Relaxed point defects in YAl3N4 (Cm)

Each is one defect in a periodic cell, named by the atoms that it adds and removes. Nearby atoms may have rearranged, and its site needn't be the most stable one. Unless it was free, the lattice is the bulk crystal's, which may come from another functional.

Mn in place of one Y atom (Al27MnN36Y8, charge +4, atomic moments summing to 1.9 μB), loosely relaxed in r2SCAN:
72
Lattice="0 -9.8108 0 9.134 0 5.03 -8.633 -4.9054 5.0634" pbc="T T T"
N 0.096 -8.502 1.134
N 0.092 -1.309 1.136
N 0.132 -4.904 1.292
Al 1.921 -8.24 2.06
Al 1.839 -4.904 2.07
Al 1.919 -1.573 2.059
Al -1.426 -8.22 2.383
Al -1.375 -4.904 2.373
Al -1.427 -1.586 2.385
N -1.194 -6.583 3.328
N -1.195 -3.224 3.33
N -1.179 -9.808 3.36
N 4.803 -8.187 3.448
N 4.719 -4.91 3.397
N 4.795 -1.631 3.451
N 1.316 -8.181 3.87
N 1.295 -4.903 3.929
N 1.31 -1.628 3.868
N -4.611 -9.809 3.976
N -4.644 -6.508 4.016
N -4.647 -3.301 4.015
N 7.509 -9.81 4.152
Al 0.433 -9.809 4.426
Al 0.428 -6.549 4.39
Al 0.424 -3.26 4.39
Al -5.511 -11.439 4.483
Al -5.51 -8.179 4.484
Al 6.378 -8.11 4.531
Al 6.346 -4.905 4.459
Al 6.373 -1.704 4.53
Al -5.519 -4.906 4.603
Y -2.654 -9.814 5.032
Mn 9.102 -9.812 5.016
Y -2.643 -6.513 5.047
Y 3.223 -4.899 5.049
Y -2.654 -3.298 5.046
Y -8.582 -11.501 5.065
Y -8.578 -8.118 5.064
Y 3.247 -8.134 5.052
Y 3.238 -1.663 5.053
N -2.576 -11.464 6.378
N 3.308 -9.804 6.359
N -2.578 -8.163 6.377
N -5.872 -11.478 6.507
N 0.077 -9.811 6.459
N 5.97 -8.163 6.49
N -5.872 -8.144 6.506
N 0.101 -6.55 6.498
N 3.281 -6.499 6.457
N -2.472 -4.905 6.505
N 5.977 -4.903 6.486
N 0.105 -3.261 6.5
N 3.282 -3.301 6.459
N 5.969 -1.643 6.49
N -5.729 -4.907 6.572
Al -0.86 -11.435 7.14
Al 5.009 -9.808 7.131
Al -0.862 -8.188 7.141
Al -0.726 -4.904 7.131
Al 5.02 -6.504 7.165
Al 5.019 -3.302 7.165
Al 1.795 -13.027 7.525
Al -4.054 -11.454 7.49
Al 1.829 -9.811 7.471
Al -4.054 -8.17 7.491
Al 1.795 -6.592 7.522
Al -4.007 -4.909 7.545
N 1.993 -11.417 8.481
N 1.993 -8.203 8.478
N 1.753 -4.904 8.782
N -1.375 -11.43 9.019
N -1.374 -8.191 9.02

Mn in place of one Y atom (Al27MnN36Y8, charge +2, atomic moments summing to 1.9 μB), loosely relaxed in r2SCAN:
72
Lattice="0 -9.8108 0 9.134 0 5.03 -8.633 -4.9054 5.0634" pbc="T T T"
N 0.117 -8.473 1.147
N 0.116 -1.336 1.148
N 0.147 -4.904 1.283
Al 1.902 -8.244 2.049
Al 1.901 -1.567 2.048
Al 1.845 -4.904 2.067
Al -1.392 -11.379 2.407
Al -1.392 -8.238 2.404
Al -1.346 -4.904 2.387
N -1.185 -6.582 3.336
N -1.186 -3.224 3.337
N -1.216 -9.808 3.421
N 4.711 -4.907 3.418
N 4.784 -8.193 3.479
N 4.781 -1.619 3.478
N 1.292 -8.187 3.867
N 1.284 -4.904 3.926
N 1.289 -1.622 3.866
N -4.643 -9.809 3.965
N -4.652 -6.51 4
N -4.654 -3.297 3.999
Al 0.4 -9.809 4.438
Al 0.417 -6.549 4.403
Al 0.415 -3.26 4.403
Al -5.525 -11.446 4.481
Al -5.524 -8.172 4.482
Al 6.371 -8.134 4.519
Al 6.33 -4.904 4.453
Al 6.369 -1.675 4.519
Al -5.532 -4.904 4.584
Mn 9.119 -9.812 5.028
Y 3.212 -8.148 5.045
Y -2.663 -6.516 5.04
Y 3.206 -4.907 5.044
Y -2.666 -3.299 5.04
Y 3.208 -1.663 5.045
Y -8.614 -11.497 5.059
Y -2.708 -9.812 5.051
Y -8.612 -8.121 5.059
N -2.569 -11.473 6.376
N 3.329 -9.811 6.357
N -2.569 -8.152 6.378
N 3.302 -6.508 6.447
N 3.302 -3.303 6.448
N -5.86 -11.479 6.513
N 0.097 -9.81 6.474
N 6.001 -8.169 6.499
N -5.859 -8.142 6.513
N 0.125 -6.549 6.491
N -2.475 -4.907 6.468
N 6.002 -4.903 6.493
N 0.126 -3.261 6.492
N 6.001 -1.638 6.498
N -5.726 -4.905 6.565
Al -0.86 -11.442 7.124
Al 5.023 -9.809 7.125
Al -0.859 -8.179 7.126
Al -0.749 -4.904 7.135
Al 5.032 -6.514 7.151
Al 5.031 -3.292 7.151
Al 1.815 -13.04 7.527
Al -4.026 -11.465 7.515
Al 1.854 -9.81 7.481
Al -4.026 -8.158 7.515
Al 1.815 -6.579 7.526
Al -3.984 -4.906 7.543
N 1.983 -11.424 8.49
N 1.984 -8.196 8.49
N 1.779 -4.903 8.746
N -1.394 -11.431 9.006
N -1.393 -8.186 9.008
N -1.137 -4.902 9.163

Mn in place of one Y atom (Al27MnN36Y8, atomic moments summing to 3.7 μB), loosely relaxed in r2SCAN:
72
Lattice="0 -9.8108 0 9.134 0 5.03 -8.633 -4.9054 5.0634" pbc="T T T"
N 0.108 -8.398 1.259
N 0.151 -4.905 1.275
N 0.17 -1.411 1.256
Al 1.84 -8.251 2.059
Al 1.843 -4.909 2.061
Al 1.865 -1.567 2.063
Al -1.325 -11.375 2.413
Al -1.353 -8.231 2.421
Al -1.325 -4.9 2.399
N -1.188 -6.558 3.371
N 4.721 -4.897 3.417
N -1.173 -3.237 3.362
N 4.758 -1.612 3.448
N -1.227 -9.809 3.47
N 4.748 -8.176 3.458
N 1.288 -8.185 3.922
N 1.29 -4.905 3.93
N 1.302 -1.623 3.93
N -4.647 -9.818 3.965
N -4.642 -6.534 3.982
N -4.645 -3.291 3.981
Al 0.41 -6.546 4.438
Al 0.419 -3.26 4.439
Al -5.532 -11.459 4.478
Al 0.398 -9.811 4.471
Al -5.528 -8.177 4.474
Al 6.365 -8.176 4.476
Al -5.572 -4.916 4.528
Al 6.345 -4.893 4.451
Al 6.373 -1.605 4.478
Mn 9.1 -9.808 5.032
Y 3.214 -8.172 5.042
Y -2.677 -6.523 5.033
Y 3.215 -4.917 5.034
Y -2.674 -3.279 5.018
Y 3.231 -1.661 5.044
Y -8.621 -11.524 5.066
Y -2.726 -9.809 5.067
Y -8.605 -8.092 5.067
N -2.569 -11.47 6.386
N 3.342 -9.825 6.374
N -2.564 -8.153 6.389
N 3.331 -6.532 6.408
N -2.522 -4.894 6.405
N 3.333 -3.303 6.414
N -5.851 -11.473 6.516
N 0.099 -9.81 6.502
N -5.841 -8.153 6.518
N 6.011 -8.175 6.506
N 0.109 -6.542 6.491
N 6.018 -4.905 6.493
N 0.113 -3.263 6.492
N 6.023 -1.626 6.497
N -5.746 -4.902 6.552
Al -0.858 -11.445 7.136
Al 5.045 -9.812 7.124
Al -0.854 -8.168 7.135
Al 5.047 -6.536 7.135
Al 5.052 -3.283 7.135
Al -0.813 -4.891 7.161
Al -4.04 -11.463 7.511
Al 1.864 -9.823 7.498
Al -4.036 -8.153 7.51
Al 1.843 -6.535 7.521
Al -4.009 -4.891 7.514
Al 1.843 -3.295 7.524
N 1.988 -11.456 8.482
N 1.992 -8.19 8.474
N 1.873 -4.935 8.599
N -1.407 -11.431 9.009
N -1.398 -8.16 9.011
N -1.291 -14.677 9.054

Mn in place of one Y atom (Al27MnN36Y8, charge -2, atomic moments summing to 3.9 μB), loosely relaxed in r2SCAN:
72
Lattice="0 -9.8108 0 9.134 0 5.03 -8.633 -4.9054 5.0634" pbc="T T T"
N 0.139 -1.454 1.245
N 0.158 -8.266 1.325
N 0.139 -4.897 1.276
Al 1.833 -8.218 2.048
Al 1.825 -4.91 2.047
Al 1.805 -1.557 2.036
Al -1.303 -8.212 2.407
Al -1.318 -4.902 2.405
Al -1.302 -1.574 2.378
N 4.753 -8.183 3.434
N -1.195 -6.546 3.407
N 4.691 -4.9 3.441
N -1.196 -3.243 3.368
N -1.214 -9.807 3.462
N 4.711 -1.652 3.462
N 1.29 -4.905 3.928
N 1.292 -1.619 3.933
N -4.618 -9.805 3.96
N 1.305 -8.177 3.955
N -4.611 -6.546 3.98
N -4.622 -3.282 4.005
Al 0.41 -6.544 4.445
Al 0.398 -3.26 4.424
Al -5.509 -11.445 4.487
Al 0.406 -9.806 4.464
Al -5.512 -8.175 4.478
Al 6.39 -8.206 4.455
Al -5.563 -4.923 4.526
Al 6.324 -4.898 4.46
Al 6.35 -1.63 4.478
Y 3.244 -8.171 5.02
Y -2.672 -6.544 5.044
Y -2.655 -3.287 5.036
Y -2.704 -9.808 5.055
Y -8.603 -8.067 5.054
Y 3.196 -4.898 5.071
Y 3.201 -1.668 5.071
N -2.577 -11.456 6.389
N 3.365 -9.807 6.368
N -2.574 -8.174 6.414
N 3.361 -6.551 6.395
N -2.542 -4.917 6.405
N 0.068 -3.271 6.449
N -5.81 -11.448 6.524
N 0.105 -9.812 6.511
N -5.837 -8.159 6.504
N 6.03 -8.176 6.505
N 0.109 -6.554 6.502
N 6.01 -4.904 6.504
N 3.305 -3.29 6.459
N 6.004 -1.638 6.509
N -5.748 -4.903 6.562
Al -0.867 -11.463 7.137
Al 5.07 -9.809 7.12
Al 5.068 -6.544 7.136
Al -0.861 -8.176 7.152
Al -0.834 -4.902 7.194
Al 5.036 -3.276 7.159
Al -4.043 -11.454 7.519
Al 1.89 -9.809 7.5
Al -4.07 -8.168 7.516
Al 1.875 -6.554 7.523
Al -4.017 -4.919 7.526
Al 1.774 -13.129 7.628
N 2.053 -11.404 8.473
N 2.026 -8.193 8.467
N 2.003 -4.994 8.528
N -1.458 -11.419 8.995
N -1.422 -8.18 9.016
N -1.421 -4.942 9.023
Mn 0.476 -14.555 9.93
Y 0.509 -11.55 10.033

Mn in place of one Y atom (Al27MnN36Y8, charge -1, atomic moments summing to 4.5 μB), loosely relaxed in r2SCAN:
72
Lattice="0 -9.8108 0 9.134 0 5.03 -8.633 -4.9054 5.0634" pbc="T T T"
N 0.147 -8.3 1.284
N 0.147 -4.906 1.29
N 0.145 -1.511 1.286
Al 1.828 -8.232 2.054
Al 1.838 -4.905 2.06
Al 1.828 -1.577 2.052
Al -1.31 -8.219 2.41
Al -1.319 -4.904 2.416
Al -1.313 -1.588 2.413
N 4.74 -8.178 3.447
N -1.197 -6.551 3.401
N 4.716 -4.905 3.423
N -1.197 -3.255 3.401
N 4.738 -1.633 3.443
N -1.218 -9.809 3.464
N 1.292 -8.18 3.945
N 1.288 -4.904 3.938
N 1.292 -1.628 3.943
N -4.638 -9.808 3.961
N -4.64 -6.531 3.977
N -4.64 -3.276 3.979
Al 0.405 -3.263 4.45
Al -5.525 -11.448 4.477
Al 0.4 -9.81 4.469
Al -5.525 -8.171 4.477
Al 6.367 -8.196 4.469
Al 0.405 -6.545 4.452
Al -5.579 -4.906 4.519
Al 6.342 -4.903 4.452
Al 6.363 -1.612 4.469
Y 3.222 -8.168 5.038
Y -2.689 -6.531 5.036
Y 3.213 -4.905 5.038
Y -2.689 -3.281 5.036
Y 3.222 -1.641 5.038
Y -8.615 -11.526 5.054
Y -2.716 -9.812 5.055
Y -8.616 -8.1 5.058
N -2.564 -11.46 6.389
N 3.355 -9.81 6.372
N -2.565 -8.165 6.388
N 3.347 -6.528 6.396
N -2.535 -4.906 6.402
N 3.344 -3.282 6.399
N -5.826 -11.459 6.517
N 0.102 -9.81 6.509
N -5.827 -8.163 6.516
N 6.022 -8.175 6.505
N 0.108 -6.543 6.502
N 6.022 -4.902 6.496
N 0.108 -3.267 6.501
N 6.02 -1.633 6.504
N -5.754 -4.905 6.554
Al -0.857 -11.451 7.139
Al 5.06 -9.809 7.121
Al -0.858 -8.171 7.139
Al 5.058 -6.535 7.132
Al 5.055 -3.272 7.134
Al -0.831 -4.904 7.178
Al -4.041 -11.459 7.509
Al 1.876 -9.81 7.497
Al -4.042 -8.163 7.508
Al 1.861 -6.517 7.524
Al -4.019 -4.904 7.516
Al 1.858 -3.292 7.529
N 2.01 -11.442 8.468
N 2.008 -8.177 8.468
N 1.933 -4.906 8.543
N -1.418 -11.442 9.004
N -1.419 -8.173 9.005
N -1.371 -4.904 9.031
Mn 0.461 -4.906 10.052

Mn in place of one Y atom (Al27MnN36Y8, charge +1, atomic moments summing to 2.8 μB), loosely relaxed in r2SCAN:
72
Lattice="0 -9.8108 0 9.134 0 5.03 -8.633 -4.9054 5.0634" pbc="T T T"
N 0.115 -8.452 1.222
N 0.115 -1.355 1.222
N 0.149 -4.904 1.274
Al 1.858 -8.252 2.057
Al 1.84 -4.904 2.065
Al 1.858 -1.556 2.057
Al -1.361 -11.373 2.421
Al -1.36 -8.244 2.421
Al -1.332 -4.903 2.392
N -1.181 -6.572 3.35
N 4.721 -4.906 3.416
N -1.18 -3.233 3.351
N -1.23 -9.809 3.468
N 4.782 -8.199 3.468
N 4.781 -1.613 3.465
N 1.295 -8.188 3.903
N 1.286 -4.904 3.929
N 1.295 -1.621 3.903
N -4.655 -9.808 3.969
N -4.653 -6.515 3.989
N -4.654 -3.292 3.988
Al 0.416 -6.55 4.423
Al 0.415 -3.258 4.423
Al -5.534 -11.452 4.479
Al 0.398 -9.81 4.466
Al -5.534 -8.167 4.479
Al 6.382 -8.159 4.501
Al 6.345 -4.904 4.453
Al 6.381 -1.65 4.5
Al -5.558 -4.905 4.55
Y 3.224 -8.164 5.042
Y -2.67 -6.525 5.029
Y 3.213 -4.906 5.036
Y -2.672 -3.288 5.027
Y 3.224 -1.646 5.042
Y -8.611 -11.521 5.072
Y -2.731 -9.814 5.071
Y -8.609 -8.098 5.072
N -2.567 -11.477 6.385
N 3.332 -9.811 6.373
N -2.568 -8.149 6.385
N 3.319 -6.517 6.423
N -2.494 -4.906 6.433
N 3.318 -3.293 6.423
N -5.859 -11.48 6.52
N 0.095 -9.81 6.492
N 6.012 -8.178 6.502
N -5.86 -8.14 6.52
N 0.116 -6.548 6.481
N 6.012 -4.903 6.492
N 0.117 -3.262 6.482
N 6.011 -1.63 6.5
N -5.742 -4.904 6.554
Al -0.857 -11.446 7.13
Al 5.032 -9.809 7.129
Al -0.856 -8.175 7.13
Al 5.042 -6.521 7.14
Al -0.773 -4.904 7.139
Al 5.04 -3.286 7.14
Al -4.03 -11.47 7.515
Al 1.853 -9.811 7.495
Al -4.03 -8.153 7.515
Al 1.824 -6.553 7.51
Al -3.997 -4.905 7.52
Al 1.824 -3.257 7.512
N 1.981 -11.439 8.485
N 1.98 -8.182 8.483
N 1.799 -4.906 8.634
N -1.391 -11.439 9.01
N -1.39 -8.179 9.01
N -1.166 -4.904 9.092
Mn 0.494 -4.905 10.069

Mn in place of one Y atom (Al27MnN36Y8, charge +3, atomic moments summing to 1 μB), loosely relaxed in r2SCAN:
72
Lattice="0 -9.8108 0 9.134 0 5.03 -8.633 -4.9054 5.0634" pbc="T T T"
N 0.099 -8.5 1.136
N 0.103 -1.315 1.14
N 0.139 -4.904 1.289
Al 1.928 -8.243 2.056
Al 1.843 -4.904 2.067
Al 1.922 -1.576 2.06
Al -1.42 -8.224 2.393
Al -1.361 -4.903 2.385
Al -1.414 -1.586 2.393
N -1.194 -6.585 3.332
N -1.197 -3.223 3.34
N -1.189 -9.81 3.375
N 4.717 -4.909 3.417
N 4.785 -8.192 3.481
N 4.789 -1.624 3.477
N 1.301 -8.185 3.859
N 1.285 -4.905 3.924
N 1.297 -1.627 3.865
N -4.62 -9.813 3.977
N -4.659 -6.509 4.012
N -4.662 -3.305 4.008
N 7.508 -9.811 4.146
Al 0.421 -9.81 4.428
Al 0.419 -6.552 4.388
Al 0.416 -3.261 4.391
Al -5.521 -11.443 4.487
Al -5.518 -8.183 4.489
Al 6.361 -8.114 4.532
Al 6.336 -4.908 4.463
Al 6.363 -1.7 4.532
Al -5.53 -4.907 4.602
Y -2.665 -9.816 5.04
Mn 9.1 -9.814 5.02
Y -2.663 -6.528 5.046
Y 3.208 -4.902 5.049
Y -2.676 -3.3 5.049
Y 3.217 -1.668 5.049
Y -8.6 -11.5 5.067
Y -8.599 -8.123 5.066
Y 3.217 -8.149 5.055
N -2.572 -11.467 6.381
N 3.32 -9.816 6.36
N -2.57 -8.17 6.38
N -5.867 -11.48 6.511
N 0.088 -9.814 6.461
N 5.984 -8.165 6.501
N -5.862 -8.145 6.512
N 0.123 -6.554 6.494
N 3.291 -6.505 6.456
N -2.466 -4.912 6.476
N 5.988 -4.905 6.499
N 0.123 -3.263 6.498
N 3.287 -3.305 6.457
N 5.985 -1.646 6.499
N -5.722 -4.911 6.574
Al -0.861 -11.444 7.134
Al 5.011 -9.812 7.129
Al -0.858 -8.185 7.136
Al -0.735 -4.909 7.107
Al 5.02 -6.51 7.161
Al 5.017 -3.3 7.158
Al 1.804 -13.028 7.529
Al -4.032 -11.464 7.516
Al 1.843 -9.814 7.478
Al -4.031 -8.164 7.515
Al 1.808 -6.599 7.525
Al -3.976 -4.907 7.552
N 1.985 -11.421 8.492
N 1.987 -8.207 8.49
N 1.754 -4.908 8.784
N -1.386 -11.433 9.015
N -1.387 -8.192 9.015
